Relaxed crystal structures

Ca3HgN (Pm-3m), relaxed in r2SCAN:
{"group": "Pm-3m", "cell": {"a": 4.879}, "sites": [["Ca", "3c", 0, 0.5, 0.5], ["Hg", "1a", 0, 0, 0], ["N", "1b", 0.5, 0.5, 0.5]]}

Ca3SnH (Pm-3m), relaxed in r2SCAN:
{"group": "Pm-3m", "cell": {"a": 4.94}, "sites": [["Ca", "3c", 0, 0.5, 0.5], ["Sn", "1a", 0, 0, 0], ["H", "1b", 0.5, 0.5, 0.5]]}

Ca3InH (Pm-3m), relaxed in r2SCAN:
{"group": "Pm-3m", "cell": {"a": 4.979}, "sites": [["Ca", "3c", 0, 0.5, 0.5], ["In", "1a", 0, 0, 0], ["H", "1b", 0.5, 0.5, 0.5]]}

Ca3PbN (Pm-3m), relaxed in PBEsol:
{"group": "Pm-3m", "cell": {"a": 4.864}, "sites": [["Ca", "3c", 0, 0.5, 0.5], ["Pb", "1a", 0, 0, 0], ["N", "1b", 0.5, 0.5, 0.5]]}

Ca3CdN (Pm-3m), relaxed in r2SCAN:
{"group": "Pm-3m", "cell": {"a": 4.923}, "sites": [["Ca", "3c", 0, 0.5, 0.5], ["Cd", "1a", 0, 0, 0], ["N", "1b", 0.5, 0.5, 0.5]]}

Ca3AlN (Pm-3m), relaxed in r2SCAN:
{"group": "Pm-3m", "cell": {"a": 4.894}, "sites": [["Ca", "3c", 0, 0.5, 0.5], ["Al", "1a", 0, 0, 0], ["N", "1b", 0.5, 0.5, 0.5]]}
